Relaxed crystal structures

Sr3Cu2O4 (R-3m), relaxed in r2SCAN:
{"group": "R-3m", "cell": {"a": 3.474, "c": 37.503}, "sites": [["Sr", "3a", 0, 0, 0], ["Sr", "6c", 0, 0, 0.2507], ["Cu", "6c", 0, 0, 0.1461], ["O", "6c", 0, 0, 0.3742], ["O", "6c", 0, 0, 0.4566]]}

Sr3Cu2O4 (C2/m), relaxed in r2SCAN:
{"group": "C2/m", "cell": {"a": 12.613, "b": 3.79, "c": 9.206, "beta": 136.45}, "sites": [["Sr", "2a", 0, 0, 0], ["Sr", "4i", 0.4016, 0, 0.2274], ["Cu", "4i", 0.811, 0, 0.402], ["O", "4i", 0.6977, 0, 0.1202], ["O", "4i", 0.0571, 0, 0.3167]]}

Sr3Cu2O4 (P4/mmm), relaxed in r2SCAN:
{"group": "P4/mmm", "cell": {"a": 3.651, "c": 11.011}, "sites": [["O", "1a", 0, 0, 0], ["Cu", "2f", 0, 0.5, 0], ["Sr", "2g", 0, 0, 0.2674], ["O", "2h", 0.5, 0.5, 0.2717], ["Sr", "1d", 0.5, 0.5, 0.5], ["O", "1b", 0, 0, 0.5]]}

Sr3Cu2O4 (Cmcm), relaxed in r2SCAN:
{"group": "Cmcm", "cell": {"a": 3.508, "b": 79.818, "c": 3.846}, "sites": [["Cu", "4c", 0, 0.2101, 0.25], ["O", "4c", 0, 0.2101, 0.75], ["O", "4c", 0, 0.2348, 0.25], ["O", "4c", 0, 0.1854, 0.25], ["Sr", "4c", 0.5, 0.2336, 0.75], ["Sr", "4c", 0.5, 0.1866, 0.75], ["Cu", "4c", 0.5, 0.1303, 0.75], ["O", "4c", 0.5, 0.1303, 0.25], ["O", "4c", 0.5, 0.155, 0.75], ["O", "4c", 0.5, 0.1055, 0.75], ["Sr", "4c", 0, 0.1538, 0.25], ["Sr", "4c", 0, 0.1068, 0.25], ["Sr", "4c", 0.5, 0.0744, 0.75], ["O", "4c", 0, 0.0743, 0.25], ["Sr", "4c", 0, 0.0426, 0.25], ["O", "4c", 0.5, 0.0425, 0.75], ["Cu", "4c", 0.5, 0.0152, 0.75], ["Cu", "4c", 0, 0.0073, 0.25]]}

Sr3Cu2O4 (Cmcm), relaxed in r2SCAN:
{"group": "Cmcm", "cell": {"a": 3.555, "b": 80.467, "c": 3.781}, "sites": [["Cu", "4c", 0, 0.2103, 0.25], ["O", "4c", 0, 0.2103, 0.75], ["O", "4c", 0, 0.235, 0.25], ["O", "4c", 0, 0.1856, 0.25], ["Sr", "4c", 0.5, 0.2337, 0.75], ["Sr", "4c", 0.5, 0.1868, 0.75], ["Sr", "4c", 0, 0.1545, 0.25], ["O", "4c", 0.5, 0.1546, 0.75], ["Sr", "4c", 0.5, 0.1227, 0.75], ["O", "4c", 0, 0.1227, 0.25], ["Sr", "4c", 0, 0.0908, 0.25], ["O", "4c", 0.5, 0.0906, 0.75], ["Sr", "4c", 0.5, 0.0584, 0.75], ["O", "4c", 0, 0.0599, 0.25], ["Cu", "4c", 0, 0.0344, 0.25], ["O", "4c", 0, 0.0346, 0.75], ["Cu", "4c", 0, 0.011, 0.75], ["Cu", "4c", 0.5, 0.0103, 0.25]]}

Sr3Cu2O4 (Pmmn), no spin, relaxed in r2SCAN:
{"group": "Pmmn", "origin": 2, "cell": {"a": 3.529, "b": 3.854, "c": 39.909}, "sites": [["Cu", "2a", 0.25, 0.25, 0.0794], ["O", "2b", 0.25, 0.75, 0.0794], ["O", "2a", 0.25, 0.25, 0.0303], ["O", "2a", 0.25, 0.25, 0.1285], ["Sr", "2a", 0.75, 0.75, 0.0327], ["Sr", "2a", 0.75, 0.75, 0.1259], ["Cu", "2a", 0.75, 0.75, 0.2383], ["O", "2b", 0.75, 0.25, 0.2385], ["O", "2a", 0.75, 0.75, 0.1891], ["O", "2a", 0.75, 0.75, 0.288], ["Sr", "2a", 0.25, 0.25, 0.1914], ["Sr", "2a", 0.25, 0.25, 0.2846], ["Sr", "2a", 0.75, 0.75, 0.3494], ["O", "2a", 0.25, 0.25, 0.3515], ["Sr", "2a", 0.25, 0.25, 0.4146], ["O", "2a", 0.75, 0.75, 0.4121], ["Cu", "2a", 0.75, 0.75, 0.4602], ["Cu", "2b", 0.25, 0.75, 0.5015]]}

Sr3Cu2O4 (Cmcm), relaxed in r2SCAN:
{"group": "Cmcm", "cell": {"a": 3.549, "b": 158.717, "c": 3.807}, "sites": [["Cu", "4c", 0, 0.2299, 0.25], ["O", "4c", 0, 0.2299, 0.75], ["O", "4c", 0, 0.2424, 0.25], ["O", "4c", 0, 0.2174, 0.25], ["Sr", "4c", 0.5, 0.2418, 0.75], ["Sr", "4c", 0.5, 0.2181, 0.75], ["Cu", "4c", 0.5, 0.1897, 0.75], ["O", "4c", 0.5, 0.1897, 0.25], ["O", "4c", 0.5, 0.2022, 0.75], ["O", "4c", 0.5, 0.1773, 0.75], ["Sr", "4c", 0, 0.2016, 0.25], ["Sr", "4c", 0, 0.1779, 0.25], ["Cu", "4c", 0, 0.1496, 0.25], ["O", "4c", 0, 0.1496, 0.75], ["O", "4c", 0, 0.1621, 0.25], ["O", "4c", 0, 0.1371, 0.25], ["Sr", "4c", 0.5, 0.1614, 0.75], ["Sr", "4c", 0.5, 0.1377, 0.75], ["Sr", "4c", 0, 0.1214, 0.25], ["O", "4c", 0.5, 0.1214, 0.75], ["Sr", "4c", 0.5, 0.1052, 0.75], ["O", "4c", 0, 0.1053, 0.25], ["Sr", "4c", 0, 0.0891, 0.25], ["O", "4c", 0.5, 0.0891, 0.75], ["Sr", "4c", 0.5, 0.0729, 0.75], ["O", "4c", 0, 0.073, 0.25], ["Sr", "4c", 0, 0.0568, 0.25], ["O", "4c", 0.5, 0.0567, 0.75], ["Sr", "4c", 0.5, 0.0404, 0.75], ["O", "4c", 0, 0.0412, 0.25], ["Cu", "4c", 0, 0.0282, 0.25], ["O", "4c", 0, 0.0284, 0.75], ["Cu", "4c", 0, 0.0165, 0.75], ["Cu", "4c", 0.5, 0.016, 0.25], ["Cu", "4c", 0, 0.0055, 0.25], ["Cu", "4c", 0.5, 0.0054, 0.75]]}

Sr3Cu2O4 (C2/m), relaxed in r2SCAN:
{"group": "C2/m", "cell": {"a": 20.358, "b": 3.487, "c": 8.071, "beta": 101.51}, "sites": [["O", "2a", 0, 0, 0], ["O", "2c", 0, 0, 0.5], ["Cu", "4i", 0.0949, 0, 0.0401], ["Cu", "4i", 0.0957, 0, 0.5547], ["O", "4i", 0.0986, 0, 0.2995], ["O", "4i", 0.1889, 0, 0.0714], ["O", "4i", 0.1904, 0, 0.6177], ["Sr", "4i", 0.0085, 0.5, 0.2547], ["Sr", "4i", 0.1839, 0.5, 0.3408], ["Sr", "4i", 0.1882, 0.5, 0.8447]]}

SrO (P63/mmc), no spin, relaxed in r2SCAN:
{"group": "P6_3/mmc", "cell": {"a": 4.27, "c": 5.144}, "sites": [["Sr", "2c", "1/3", "2/3", 0.25], ["O", "2d", "1/3", "2/3", 0.75]]}

Sr3Cu2O4 (C2/c), relaxed in r2SCAN:
{"group": "C2/c", "cell": {"a": 7.256, "b": 30.115, "c": 6.21, "beta": 124.92}, "sites": [["Sr", "4e", 0, 0.0937, 0.25], ["Sr", "4e", 0, 0.2191, 0.25], ["Sr", "4e", 0, 0.3431, 0.25], ["Sr", "4e", 0, 0.4675, 0.25], ["Sr", "4e", 0, 0.7226, 0.25], ["Sr", "4e", 0, 0.8441, 0.25], ["Cu", "4a", 0, 0, 0], ["Cu", "4e", 0, 0.6293, 0.25], ["Cu", "8f", 0.2481, 0.4348, 0.0157], ["O", "8f", 0.2442, 0.4029, 0.2649], ["O", "8f", 0.2478, 0.4674, 0.762], ["O", "8f", 0.2488, 0.2191, 0.7476], ["O", "8f", 0.2481, 0.341, 0.7508]]}
